Relaxed structures from a DFT study of a Si vacancy near the interface of Si4O5N2 on Si(001)

They can include metastable forms and reference structures, such as a clean host or a free molecule. Learned potentials proposed many of the starting structures, and made any amorphous part.

A periodic cell (H6N22O54Si153, charge +3, net moment 1 μB), relaxed in r2SCAN:
235
Lattice="11.5491 0 0 0 11.5491 0 -0.5436 -0.5228 28.8671" pbc="T T T"
O 0.506 11.104 0.106
O 10.891 7.334 0.179
O 3.293 11.311 0.265
Si 10.442 11.333 0.355
Si 9.333 3.892 0.474
Si 4.916 11.386 0.527
Si 2.108 3.589 0.648
O 5.286 6.04 0.714
Si 4.685 7.552 0.708
Si 5.074 3.136 0.772
Si 9.433 7.482 1.003
Si 2.357 7.558 1.046
Si 1.847 11.268 1.044
Si 10.158 1.842 1.536
O 5.684 8.222 1.819
Si 9.539 9.653 1.943
Si 1.733 1.783 2.147
Si 5.49 5.115 2.076
Si 1.812 5.52 2.07
Si 5.548 1.407 2.224
Si 9.399 5.503 2.204
Si 5.568 9.785 2.333
Si 1.835 9.396 2.39
Si 11.405 5.553 3.43
Si 7.64 9.954 3.415
Si 11.32 1.816 3.531
Si 7.443 5.349 3.46
Si 3.665 5.508 3.529
Si 11.331 9.459 3.494
Si 3.642 1.702 3.571
Si 3.693 9.574 3.749
Si 7.522 7.61 4.679
Si 11.356 7.501 4.806
Si 11.339 11.394 4.843
Si 7.532 0.405 4.851
Si 7.526 3.32 4.91
Si 3.694 3.639 4.929
Si 11.372 3.719 4.895
Si 3.729 7.498 4.865
Si 3.619 -0.085 5.056
Si 9.406 7.543 6.13
Si 5.643 -0.048 6.23
Si 9.418 -0.043 6.211
Si 9.438 3.675 6.25
Si 1.748 7.531 6.168
Si 5.67 7.561 6.167
Si 5.628 3.637 6.268
Si 1.749 3.668 6.254
Si 1.659 11.427 6.281
Si 5.646 5.638 7.546
Si 1.717 9.46 7.544
Si 5.625 9.509 7.517
Si 9.413 9.499 7.491
Si 1.72 1.777 7.642
Si 1.75 5.63 7.573
Si 9.42 5.648 7.552
Si 5.583 1.778 7.677
Si 9.494 1.793 7.659
Si 3.697 5.641 8.915
Si 7.528 5.632 8.947
Si 11.36 5.641 8.926
Si 3.666 9.504 8.868
Si 7.524 9.498 8.903
Si 11.343 9.495 8.884
Si -0.158 1.77 9.019
Si 3.65 1.752 8.983
Si 7.534 1.756 8.97
Si -0.167 -0.181 10.33
Si 3.651 -0.176 10.312
Si 7.518 -0.163 10.329
Si -0.168 3.713 10.307
Si 3.671 3.702 10.28
Si 7.516 3.692 10.281
Si -0.181 7.597 10.259
Si 3.663 7.602 10.251
Si 7.519 7.588 10.269
Si 9.434 3.644 11.618
Si 5.596 3.688 11.639
Si 1.742 7.579 11.647
Si 9.454 7.614 11.616
Si 5.584 7.659 11.618
Si 1.757 -0.182 11.715
Si 5.57 -0.166 11.682
Si 9.454 -0.166 11.682
Si 1.764 3.674 11.662
Si 9.473 5.621 12.824
Si 5.517 5.696 12.854
Si 5.553 1.769 13.023
Si 9.44 1.754 13.044
Si 1.748 5.614 12.961
Si 1.742 1.758 13.062
Si 1.802 9.456 13.097
Si 5.606 9.519 13.121
Si 9.441 9.491 13.073
Si 7.519 5.772 14.053
Si -0.23 5.447 14.25
Si 3.68 5.684 14.326
Si -0.196 1.701 14.448
Si 7.487 1.714 14.391
Si -0.167 9.42 14.408
Si 3.666 1.81 14.451
Si 3.708 9.459 14.544
Si 7.554 9.622 14.522
Si 7.295 3.852 15.276
Si -0.131 7.365 15.526
Si 7.511 7.547 15.587
Si 3.592 3.808 15.746
Si -0.187 -0.241 15.812
Si 3.724 -0.1 15.829
Si -0.266 3.619 15.815
Si 3.723 7.481 15.889
Si 7.611 -0.021 16.061
Si 9.051 3.853 16.759
Si 5.608 4.447 16.812
Si 9.477 7.079 16.786
Si 1.667 6.886 16.947
Si 1.737 0.177 17.041
H 1.703 1.675 17.018
Si 5.767 6.803 16.964
Si 1.691 4.376 17.081
Si 5.569 -0.045 17.331
N 9.277 5.421 17.402
Si 9.68 -0.047 17.491
O 8.284 2.757 17.766
O 1.341 7.853 18.23
O 5.35 10.102 18.209
O 6.034 3.952 18.344
N 5.637 1.343 18.43
N 9.754 7.628 18.413
O 10.233 1.12 18.525
O 1.966 3.699 18.547
O 6.275 6.969 18.509
O 9.457 10.222 18.454
Si 6.887 2.592 18.618
Si 9.683 6.001 18.958
Si 1.834 -0.056 19.379
O 11.119 5.437 19.448
Si 9.368 8.931 19.431
O 3.398 8.659 19.55
N 3.551 -0.108 19.613
Si 4.413 9.93 19.558
Si 1.79 8.373 19.695
Si 4.527 1.317 19.803
Si 7.118 7.057 19.9
Si 10.855 1.322 20.039
N 1.033 1.483 19.951
Si 1.91 3.034 20.037
N 7.781 8.658 20.016
O 7.4 2.312 20.111
N 8.462 5.914 20.121
N 1.17 9.989 20.052
N 3.474 2.526 20.567
O 1.337 7.096 20.673
O 7.542 -0.307 20.797
Si 0.428 5.696 20.816
O 10.359 9.019 20.76
O 5.396 9.695 20.816
O 10.586 -0.01 20.905
O 10.128 2.509 20.872
H 6.116 6.827 20.94
O 1.308 4.29 20.967
Si 7 9.742 21.073
Si 7.041 1.178 21.243
Si -0.119 10.191 21.181
N 5.359 1.161 21.35
Si 8.994 5.638 21.732
N 10.729 5.863 22.024
H 2.889 0.539 22.091
Si 3.871 1.626 22.078
Si 9.242 2.675 22.248
O 8.598 4.152 22.221
O 8 1.641 22.457
O 8.086 6.695 22.556
O 7.304 9.273 22.606
O 0.536 10.363 22.662
Si 7.218 7.818 23.314
O 5.633 7.422 23.371
O 10.193 2.469 23.528
O 3.936 2.071 23.647
H 1.238 4.71 23.742
Si 10.947 6.156 23.712
O 10.804 7.737 24.078
Si 1.016 10.893 24.143
N 0.852 5.462 24.298
O 3.223 8.101 24.341
O 2.526 -0.072 24.359
H 7.067 4.378 24.369
O 9.635 5.533 24.465
O 0.072 0.567 24.593
Si 4.699 7.516 24.686
Si 3.576 1.048 24.898
Si 10.519 1.692 24.898
N 7.828 7.755 24.917
N 0.882 9.5 25.122
N 7.105 4.952 25.2
Si 8.377 6.098 25.319
Si 10.909 8.773 25.324
O 9.789 9.936 25.345
O 4.918 0.289 25.399
O 4.59 6.039 25.395
Si 2.193 8.516 25.543
O 9.237 0.962 25.579
N 5.376 8.627 25.822
O -0.458 2.808 25.914
Si 1.329 5.575 25.947
Si 7.059 8.846 26.018
N 7.282 10.569 25.983
O 3.027 1.949 26.135
Si 5.724 5.16 26.183
O 1.793 7.095 26.218
Si 8.915 11.036 26.159
O 2.438 4.478 26.398
Si 5.951 -0.065 26.604
O 10.862 7.982 26.736
O 2.957 9.372 26.676
N 5.072 3.693 26.828
N 8.856 6.208 26.948
Si 3.372 3.3 26.986
N -0.025 5.308 26.992
Si 4.456 9.097 27.171
O 6.514 1.311 27.265
Si -0.462 3.674 27.264
O 6.281 6.039 27.447
Si 10.442 6.572 27.425
O 7.428 8.419 27.555
O 9.26 10.986 27.757
Si 6.023 2.715 27.93
Si 7.606 6.834 27.939
N 5.105 10.565 27.853
O 9.678 3.641 28.03
O 4.389 7.899 28.25
O 0.527 2.909 28.289
H 1.294 7.256 28.552
N 3.091 2.995 28.713
O 7.305 3.366 28.688

A periodic cell (H6N22O54Si153, charge +3, net moment 1 μB), relaxed in r2SCAN:
235
Lattice="11.5491 0 0 0 11.5491 0 -0.5436 -0.5228 28.8671" pbc="T T T"
O 10.888 7.324 0.172
O 0.498 11.19 0.169
O 3.309 11.279 0.293
Si 10.418 11.369 0.374
Si 9.312 3.866 0.481
Si 4.94 11.299 0.552
Si 2.145 3.575 0.651
O 5.263 6.037 0.681
Si 4.667 7.547 0.7
Si 5.119 3.209 0.776
Si 9.431 7.468 0.998
Si 2.343 7.567 1.042
Si 1.864 11.293 1.074
Si 9.901 1.801 1.577
O 5.66 8.157 1.853
Si 9.541 9.641 1.934
Si 5.499 5.154 2.069
Si 1.812 5.521 2.065
Si 5.462 1.422 2.157
Si 1.822 1.796 2.2
Si 9.398 5.493 2.2
Si 5.566 9.736 2.32
Si 1.827 9.397 2.403
Si 11.341 1.831 3.437
Si 11.404 5.554 3.426
Si 7.638 9.933 3.402
Si 7.444 5.383 3.456
Si 3.668 5.52 3.522
Si 11.321 9.468 3.498
Si 3.685 1.701 3.634
Si 3.694 9.576 3.75
Si 7.521 7.62 4.681
Si 7.521 0.377 4.84
Si 11.357 7.501 4.802
Si 11.335 11.432 4.808
Si 7.511 3.354 4.899
Si 3.705 3.662 4.944
Si 11.37 3.698 4.865
Si 3.724 7.5 4.87
Si 3.629 11.446 5.084
Si 9.407 7.549 6.127
Si 5.652 -0.06 6.247
Si 9.422 -0.036 6.19
Si 1.74 3.671 6.24
Si 9.441 3.675 6.226
Si 1.742 7.537 6.17
Si 5.67 7.566 6.169
Si 5.633 3.652 6.28
Si 1.643 11.433 6.27
Si 9.421 5.645 7.538
Si 1.714 9.468 7.539
Si 5.629 9.504 7.531
Si 9.416 9.509 7.481
Si 1.72 1.78 7.634
Si 9.488 1.797 7.643
Si 1.747 5.628 7.567
Si 5.647 5.647 7.555
Si 5.586 1.781 7.677
Si 3.694 5.644 8.914
Si 7.536 5.637 8.945
Si 11.357 5.643 8.92
Si 3.662 9.507 8.869
Si 7.533 9.499 8.906
Si 11.34 9.502 8.882
Si -0.162 1.774 9.007
Si 3.649 1.755 8.978
Si 7.537 1.76 8.967
Si -0.166 -0.174 10.325
Si 3.652 -0.172 10.311
Si 7.523 -0.16 10.328
Si -0.168 3.714 10.301
Si 3.671 3.704 10.279
Si 7.519 3.695 10.279
Si -0.179 7.599 10.254
Si 3.662 7.604 10.252
Si 7.529 7.589 10.271
Si 9.437 3.645 11.616
Si 5.598 3.69 11.636
Si 1.741 7.581 11.646
Si 9.461 7.617 11.618
Si 5.589 7.663 11.614
Si 1.757 -0.178 11.712
Si 5.572 -0.161 11.679
Si 9.457 -0.161 11.682
Si 1.762 3.675 11.659
Si 9.48 5.622 12.823
Si 5.522 5.697 12.853
Si 5.557 1.772 13.023
Si 9.444 1.757 13.045
Si 1.75 5.616 12.959
Si 1.744 1.761 13.062
Si 1.804 9.46 13.095
Si 5.611 9.522 13.118
Si 9.447 9.494 13.073
Si 7.527 5.777 14.051
Si -0.226 5.446 14.25
Si 3.683 5.685 14.322
Si -0.193 1.702 14.448
Si 7.491 1.716 14.39
Si 3.669 1.812 14.449
Si -0.162 9.423 14.409
Si 3.711 9.462 14.54
Si 7.559 9.627 14.52
Si 7.296 3.855 15.273
Si -0.124 7.366 15.524
Si 7.515 7.55 15.585
Si 3.595 3.81 15.743
Si -0.183 -0.238 15.814
Si 3.728 -0.099 15.827
Si -0.26 3.619 15.816
Si 3.727 7.484 15.885
Si 7.616 -0.018 16.062
Si 9.056 3.854 16.756
Si 5.61 4.449 16.81
Si 9.482 7.081 16.784
Si 1.673 6.887 16.946
Si 1.742 0.177 17.041
H 1.71 1.676 17.018
Si 5.771 6.806 16.961
Si 1.696 4.376 17.083
Si 5.572 -0.044 17.329
N 9.282 5.422 17.398
Si 9.684 -0.044 17.494
O 8.285 2.759 17.76
O 1.348 7.856 18.227
O 5.355 10.102 18.205
O 6.037 3.953 18.342
N 5.641 1.344 18.429
N 9.761 7.628 18.41
O 10.235 1.121 18.529
O 1.976 3.696 18.546
O 6.283 6.971 18.504
O 9.464 10.222 18.452
Si 6.89 2.593 18.616
Si 9.689 6 18.955
Si 1.84 -0.058 19.381
O 11.126 5.436 19.442
Si 9.375 8.93 19.43
O 3.405 8.658 19.548
N 3.557 -0.11 19.611
Si 4.419 9.929 19.556
Si 1.797 8.372 19.694
Si 4.533 1.315 19.804
Si 7.124 7.056 19.898
Si 10.861 1.321 20.043
N 1.039 1.481 19.95
Si 1.917 3.031 20.037
N 7.788 8.657 20.014
O 7.407 2.311 20.108
N 8.469 5.911 20.117
N 1.177 9.987 20.053
N 3.48 2.523 20.57
O 1.343 7.093 20.669
O 7.55 -0.307 20.793
Si 0.433 5.693 20.812
O 10.366 9.017 20.758
O 5.404 9.694 20.812
O 10.593 -0.013 20.906
O 10.137 2.507 20.88
H 6.12 6.824 20.935
O 1.313 4.288 20.964
Si 7.008 9.742 21.072
Si 7.049 1.177 21.241
Si -0.112 10.188 21.183
N 5.367 1.159 21.349
Si 9 5.636 21.729
N 10.735 5.858 22.018
H 2.898 0.531 22.091
Si 3.879 1.62 22.081
O 8.602 4.15 22.219
Si 9.25 2.674 22.255
O 8.007 1.639 22.456
O 8.091 6.696 22.547
O 7.313 9.274 22.604
O 0.543 10.358 22.663
Si 7.225 7.817 23.311
O 5.638 7.425 23.362
O 10.195 2.47 23.539
O 3.945 2.06 23.651
H 1.229 4.689 23.749
Si 10.953 6.152 23.707
O 10.814 7.734 24.065
Si 1.02 10.887 24.147
H 7.069 4.377 24.346
N 0.854 5.454 24.297
O 3.224 8.1 24.336
O 2.531 -0.081 24.362
O 9.639 5.532 24.457
O 0.076 0.563 24.592
Si 4.701 7.514 24.675
Si 3.58 1.038 24.904
Si 10.522 1.686 24.906
N 7.834 7.75 24.914
N 0.884 9.494 25.126
N 7.105 4.95 25.179
Si 8.379 6.089 25.312
Si 10.91 8.763 25.318
O 9.79 9.925 25.334
O 4.921 0.283 25.413
O 4.588 6.033 25.374
Si 2.196 8.509 25.542
O 9.238 0.951 25.578
N 5.381 8.617 25.817
O -0.46 2.794 25.932
Si 1.33 5.565 25.948
Si 7.064 8.838 26.018
N 7.286 10.562 25.991
O 3.024 1.94 26.136
Si 5.723 5.155 26.161
O 1.795 7.086 26.214
Si 8.922 11.023 26.159
O 2.443 4.47 26.391
Si 5.955 -0.071 26.618
O 10.858 7.958 26.723
O 2.962 9.361 26.676
N 5.075 3.684 26.799
N 8.856 6.183 26.943
Si 3.38 3.294 26.979
N -0.015 5.29 27.001
Si 4.464 9.089 27.164
O 6.512 1.305 27.284
Si -0.437 3.651 27.288
O 6.275 6.038 27.423
Si 10.442 6.551 27.421
O 7.436 8.403 27.55
O 9.285 10.961 27.748
Si 6.041 2.735 27.911
Si 7.605 6.816 27.931
N 5.114 10.546 27.859
O 9.728 3.622 28.09
O 0.576 2.88 28.286
O 4.404 7.906 28.259
O 7.326 3.435 28.603
H 1.27 7.274 28.553
N 3.124 3.004 28.711

A periodic cell (H6N22O54Si153, charge +4), relaxed in r2SCAN:
235
Lattice="11.5491 0 0 0 11.5491 0 -0.5436 -0.5228 28.8671" pbc="T T T"
O 0.563 11.009 0.031
O 10.93 7.329 0.179
O 3.348 11.276 0.308
Si 10.517 11.297 0.303
Si 9.423 3.897 0.511
Si 2.163 3.572 0.613
Si 4.978 11.242 0.604
O 5.246 6.016 0.667
Si 4.667 7.529 0.708
Si 5.199 3.204 0.872
Si 2.341 7.543 1.003
Si 9.468 7.465 0.99
Si 1.873 11.209 1.008
Si 10.359 1.835 1.493
O 5.623 8.094 1.922
Si 9.55 9.656 1.899
Si 1.81 5.505 2.033
Si 1.608 1.755 2.052
Si 5.495 5.176 2.081
Si 9.394 5.513 2.226
Si 5.34 1.354 2.275
Si 5.563 9.693 2.32
Si 1.847 9.361 2.374
Si 7.419 5.464 3.45
Si 11.409 5.539 3.414
Si 11.334 9.404 3.448
Si 7.661 10.018 3.364
Si 3.646 5.543 3.513
Si 3.43 1.726 3.593
Si 11.261 1.8 3.583
Si 3.683 9.581 3.751
Si 6.902 0.845 4.138
Si 7.517 7.681 4.682
Si 7.435 3.411 4.835
Si 11.351 7.477 4.8
Si 11.324 11.334 4.779
Si 3.609 3.675 4.915
Si 11.338 3.725 4.899
Si 3.696 7.511 4.866
Si 3.464 -0.086 5.043
Si 5.556 0.073 6.072
Si 9.399 7.512 6.118
Si 5.648 7.607 6.146
Si 5.559 3.691 6.237
Si 9.362 3.669 6.188
Si 1.727 7.531 6.173
Si 1.695 3.689 6.272
Si 1.567 11.409 6.342
Si 9.634 11.392 6.355
Si 5.621 9.6 7.414
Si 9.373 5.62 7.538
Si 5.604 5.681 7.529
Si 9.404 9.411 7.539
Si 1.656 1.788 7.642
Si 5.525 1.815 7.619
Si 9.381 1.795 7.603
Si 1.706 5.641 7.589
Si 1.688 9.439 7.567
Si 3.675 9.539 8.83
Si 7.481 5.637 8.932
Si 11.309 5.633 8.922
Si 3.665 5.662 8.909
Si 7.468 9.518 8.887
Si 11.347 9.48 8.941
Si 3.608 1.764 8.962
Si 7.45 1.755 8.954
Si 11.318 1.759 8.998
Si 3.651 7.63 10.23
Si 3.624 -0.16 10.3
Si 7.484 -0.155 10.324
Si 11.34 -0.172 10.339
Si 3.637 3.712 10.265
Si 7.472 3.694 10.265
Si 11.317 3.707 10.298
Si 7.475 7.597 10.25
Si 11.327 7.57 10.285
Si 1.722 3.672 11.639
Si 5.558 3.691 11.632
Si 9.381 3.651 11.618
Si 1.728 7.587 11.638
Si 9.403 7.621 11.618
Si 5.555 7.666 11.617
Si 1.73 -0.17 11.71
Si 5.535 -0.161 11.679
Si 9.411 -0.156 11.688
Si 9.436 5.626 12.824
Si 5.492 5.697 12.848
Si 1.726 5.615 12.948
Si 5.531 1.774 13.02
Si 9.412 1.764 13.046
Si 1.721 1.769 13.06
Si 1.779 9.463 13.091
Si 5.584 9.522 13.118
Si 9.411 9.495 13.073
Si 7.488 5.779 14.059
Si -0.255 5.456 14.24
Si 3.657 5.683 14.322
Si -0.22 1.709 14.446
Si 7.462 1.719 14.396
Si -0.193 9.426 14.403
Si 3.644 1.814 14.452
Si 3.687 9.464 14.544
Si 7.529 9.628 14.526
Si 7.275 3.857 15.279
Si -0.137 7.369 15.522
Si 7.495 7.552 15.593
Si 3.582 3.811 15.744
Si -0.193 -0.235 15.805
Si 3.714 -0.098 15.828
Si -0.272 3.631 15.81
Si 3.715 7.483 15.887
Si 7.6 -0.018 16.058
Si 9.04 3.86 16.761
Si 5.594 4.451 16.825
Si 9.468 7.085 16.792
Si 1.728 0.178 17.047
H 1.69 1.676 17.016
Si 5.761 6.807 16.981
Si 1.659 6.893 16.951
Si 1.683 4.381 17.089
Si 5.563 -0.043 17.336
N 9.28 5.424 17.403
Si 9.678 -0.045 17.497
O 8.278 2.759 17.762
O 1.338 7.867 18.227
O 5.35 10.101 18.204
O 6.03 3.951 18.349
N 5.636 1.343 18.432
N 9.761 7.632 18.413
O 10.241 1.122 18.518
O 1.973 3.693 18.543
O 6.284 6.965 18.52
O 9.454 10.223 18.453
Si 6.885 2.591 18.622
Si 9.697 6.004 18.962
Si 1.842 -0.057 19.39
O 11.136 5.442 19.443
Si 9.375 8.933 19.438
O 3.404 8.658 19.541
N 3.558 -0.11 19.614
Si 4.419 9.927 19.56
Si 1.797 8.377 19.696
Si 4.533 1.314 19.813
N 1.043 1.483 19.949
Si 7.131 7.051 19.913
Si 10.865 1.325 20.035
Si 1.924 3.032 20.04
N 7.79 8.654 20.023
O 7.406 2.306 20.11
N 8.483 5.913 20.129
N 1.18 9.991 20.063
N 3.485 2.525 20.575
O 1.354 7.095 20.668
O 7.551 -0.312 20.805
Si 0.447 5.695 20.813
O 10.369 9.025 20.764
O 5.404 9.69 20.815
O 10.593 -0.006 20.901
O 10.133 2.516 20.854
O 1.326 4.291 20.963
H 6.132 6.816 20.954
Si 7.007 9.737 21.082
Si 7.051 1.174 21.248
Si -0.11 10.198 21.192
N 5.369 1.156 21.355
Si 9.024 5.636 21.74
N 10.761 5.856 22.03
H 2.894 0.548 22.105
Si 3.887 1.626 22.093
Si 9.26 2.673 22.24
O 8.622 4.152 22.228
O 8.015 1.643 22.455
O 8.12 6.695 22.562
O 7.311 9.266 22.614
O 0.541 10.383 22.675
Si 7.246 7.809 23.323
O 5.666 7.396 23.389
O 10.231 2.447 23.501
O 3.974 2.06 23.666
H 1.346 4.749 23.718
Si 10.996 6.136 23.722
O 10.851 7.718 24.091
Si 1.041 10.9 24.157
N 0.907 5.443 24.309
O 2.553 -0.069 24.376
H 7.1 4.363 24.379
O 3.267 8.091 24.353
O 9.678 5.517 24.468
O 0.103 0.572 24.632
Si 4.735 7.492 24.705
Si 3.608 1.043 24.922
Si 10.529 1.689 24.886
N 7.864 7.743 24.924
N 0.921 9.497 25.127
N 7.146 4.934 25.213
Si 8.418 6.083 25.318
Si 10.947 8.766 25.325
O 9.82 9.926 25.338
O 4.94 0.275 25.439
O 4.629 6.013 25.417
O 9.236 0.952 25.54
Si 2.236 8.518 25.549
N 5.413 8.599 25.846
O 11.043 2.825 25.91
Si 1.402 5.571 25.955
Si 7.095 8.831 26.028
N 7.305 10.553 25.996
Si 8.937 11.029 26.135
O 3.065 1.95 26.158
Si 5.768 5.136 26.203
O 1.849 7.095 26.228
O 2.506 4.482 26.46
Si 5.974 -0.087 26.64
O 10.896 7.987 26.745
O 2.998 9.365 26.693
N 5.132 3.667 26.874
N 8.902 6.191 26.948
Si 3.431 3.279 27.033
N 0.034 5.32 26.981
Si -0.388 3.688 27.249
Si 4.497 9.085 27.188
O 6.54 1.278 27.317
Si 10.488 6.569 27.42
O 6.324 6.019 27.466
O 7.479 8.405 27.563
O 9.303 11.013 27.735
Si 7.651 6.819 27.933
N 5.149 10.536 27.895
Si 6.097 2.697 27.971
O 9.83 3.709 28.142
O 0.681 2.903 28.175
O 4.444 7.912 28.297
H 1.289 7.279 28.515
O 7.429 3.312 28.668
N 3.189 2.937 28.778

A periodic cell (H6N22O54Si153, charge +4), relaxed in r2SCAN:
235
Lattice="11.5491 0 0 0 11.5491 0 -0.5436 -0.5228 28.8671" pbc="T T T"
O 10.93 7.299 0.15
O 0.548 11.136 0.116
O 3.37 11.305 0.314
Si 10.478 11.329 0.332
Si 9.351 3.903 0.509
Si 2.18 3.553 0.625
O 5.153 5.984 0.591
Si 4.594 7.506 0.63
Si 5.006 11.215 0.591
Si 5.187 3.188 0.832
Si 9.479 7.455 0.961
Si 2.287 7.563 0.972
Si 1.904 11.258 1.048
Si 10.15 1.832 1.535
O 5.539 8.031 1.86
Si 9.584 9.608 1.905
Si 5.445 5.178 2.015
Si 1.799 5.517 2.011
Si 1.795 1.77 2.15
Si 5.491 1.369 2.224
Si 9.402 5.525 2.22
Si 5.535 9.631 2.261
Si 1.847 9.377 2.371
Si 7.622 9.714 3.304
Si 7.38 5.611 3.36
Si 11.415 5.568 3.414
Si 11.359 1.82 3.505
Si 3.639 5.556 3.495
Si 11.347 9.452 3.476
Si 3.655 1.704 3.625
Si 3.698 9.559 3.735
Si 7.5 7.652 4.691
Si 7.421 -0.065 4.807
Si 11.355 7.507 4.798
Si 11.329 11.391 4.811
Si 3.642 3.687 4.899
Si 11.378 3.734 4.863
Si 3.689 7.507 4.867
Si 7.459 3.987 5.042
Si 3.557 11.432 5.054
Si 9.381 -0.022 6.132
Si 9.4 7.566 6.113
Si 5.558 -0.09 6.236
Si 9.45 3.725 6.225
Si 1.726 7.544 6.18
Si 5.628 7.58 6.165
Si 1.723 3.69 6.259
Si 5.532 3.687 6.282
Si 1.613 11.428 6.29
Si 9.384 9.523 7.472
Si 1.696 1.787 7.629
Si 5.589 1.778 7.637
Si 9.424 1.808 7.599
Si 1.722 5.646 7.581
Si 5.614 5.688 7.58
Si 9.409 5.699 7.566
Si 1.685 9.465 7.557
Si 5.581 9.491 7.555
Si 3.658 5.663 8.935
Si 11.345 5.661 8.941
Si 3.623 9.515 8.889
Si 7.504 9.517 8.898
Si 11.309 9.52 8.883
Si 3.639 1.765 8.952
Si 7.507 1.775 8.962
Si 11.339 1.79 8.973
Si 7.511 5.651 8.952
Si 3.636 -0.151 10.309
Si 7.501 -0.146 10.324
Si 11.352 -0.149 10.314
Si 3.658 3.703 10.272
Si 7.5 3.704 10.278
Si 11.353 3.715 10.294
Si 3.641 7.616 10.274
Si 7.507 7.607 10.274
Si 11.34 7.622 10.266
Si 1.741 3.684 11.647
Si 5.579 3.704 11.635
Si 9.414 3.657 11.616
Si 9.435 7.632 11.627
Si 5.572 7.68 11.623
Si 1.73 -0.155 11.702
Si 5.552 -0.149 11.679
Si 9.434 -0.147 11.679
Si 1.715 7.6 11.656
Si 9.467 5.63 12.823
Si 5.511 5.708 12.852
Si 5.546 1.783 13.019
Si 9.43 1.768 13.042
Si 1.742 5.623 12.953
Si 1.732 1.776 13.061
Si 1.787 9.483 13.095
Si 5.597 9.537 13.122
Si 9.43 9.511 13.074
Si 7.513 5.788 14.055
Si -0.235 5.46 14.247
Si 3.672 5.7 14.325
Si -0.209 1.714 14.449
Si 7.477 1.726 14.394
Si -0.179 9.441 14.408
Si 3.656 1.823 14.451
Si 3.698 9.479 14.542
Si 7.545 9.639 14.524
Si 7.288 3.864 15.271
Si -0.12 7.379 15.52
Si 7.512 7.563 15.587
Si 3.598 3.821 15.739
Si -0.183 -0.226 15.813
Si 3.724 -0.086 15.829
Si -0.255 3.636 15.81
Si 3.728 7.497 15.888
Si 7.612 -0.009 16.059
Si 9.05 3.866 16.76
Si 5.609 4.462 16.821
Si 9.483 7.094 16.785
Si 1.673 6.903 16.949
Si 1.739 0.188 17.047
H 1.699 1.686 17.017
Si 5.773 6.819 16.971
Si 1.699 4.389 17.09
Si 5.573 -0.035 17.333
N 9.292 5.431 17.392
Si 9.687 -0.036 17.501
O 8.288 2.769 17.76
O 1.345 7.874 18.225
O 5.36 10.108 18.2
O 6.044 3.961 18.345
N 5.645 1.353 18.428
N 9.77 7.637 18.409
O 10.244 1.133 18.523
O 1.988 3.698 18.541
O 6.294 6.974 18.51
O 9.462 10.229 18.451
Si 6.894 2.598 18.622
Si 9.705 6.009 18.955
Si 1.85 -0.052 19.388
O 11.145 5.445 19.43
Si 9.382 8.937 19.434
O 3.412 8.663 19.536
N 3.566 -0.105 19.608
Si 4.427 9.932 19.555
Si 1.805 8.381 19.694
Si 4.542 1.319 19.808
N 1.05 1.487 19.948
Si 7.138 7.054 19.905
Si 10.872 1.33 20.04
Si 1.932 3.035 20.038
N 7.798 8.656 20.018
O 7.417 2.309 20.107
N 8.487 5.911 20.115
N 1.188 9.995 20.06
N 3.493 2.527 20.572
O 1.358 7.098 20.663
O 7.559 -0.31 20.798
Si 0.452 5.697 20.805
O 10.376 9.025 20.758
O 5.411 9.694 20.809
O 10.599 -0.005 20.897
O 10.146 2.518 20.868
H 6.135 6.815 20.941
O 1.332 4.294 20.958
Si 7.014 9.74 21.076
Si 7.06 1.175 21.244
Si -0.105 10.199 21.187
N 5.377 1.158 21.349
Si 9.023 5.632 21.728
N 10.759 5.851 22.014
H 2.904 0.541 22.094
Si 3.893 1.622 22.087
Si 9.265 2.673 22.249
O 8.62 4.15 22.222
O 8.021 1.641 22.454
O 8.118 6.695 22.544
O 7.315 9.267 22.608
O 0.543 10.38 22.669
Si 7.242 7.806 23.309
O 5.661 7.396 23.364
O 10.224 2.453 23.52
O 3.972 2.054 23.659
H 1.313 4.723 23.716
Si 10.988 6.135 23.704
O 10.842 7.718 24.059
Si 1.039 10.892 24.153
H 7.083 4.363 24.346
N 0.894 5.44 24.296
O 3.253 8.083 24.333
O 2.553 -0.082 24.363
O 9.67 5.515 24.451
O 0.102 0.566 24.627
Si 4.726 7.491 24.678
Si 3.604 1.033 24.911
Si 10.527 1.68 24.898
N 7.858 7.735 24.91
N 0.909 9.486 25.116
N 7.131 4.931 25.182
Si 8.405 6.073 25.298
Si 10.937 8.754 25.304
O 9.813 9.914 25.326
O 4.941 0.274 25.427
O 4.617 6.013 25.39
O 9.236 0.938 25.549
Si 2.225 8.505 25.534
N 5.405 8.603 25.812
O 11.039 2.799 25.94
Si 1.384 5.556 25.943
Si 7.087 8.824 26.012
N 7.306 10.546 25.989
O 3.047 1.935 26.142
Si 8.937 11.013 26.137
Si 5.753 5.131 26.172
O 1.837 7.081 26.215
O 2.488 4.466 26.431
Si 5.978 -0.088 26.628
O 10.884 7.955 26.713
O 2.987 9.37 26.665
N 5.113 3.659 26.825
N 8.888 6.166 26.93
Si 3.417 3.27 27.006
N 0.027 5.288 26.982
Si 4.487 9.087 27.153
O 6.544 1.28 27.303
Si -0.394 3.658 27.282
O 6.309 6.009 27.44
Si 10.476 6.54 27.394
O 7.465 8.388 27.545
O 9.308 10.976 27.735
Si 6.078 2.707 27.931
Si 7.638 6.801 27.914
N 5.153 10.525 27.872
O 0.65 2.857 28.225
O 9.829 3.684 28.187
O 4.418 7.892 28.236
H 1.208 7.314 28.498
O 7.393 3.388 28.599
N 3.18 2.937 28.741
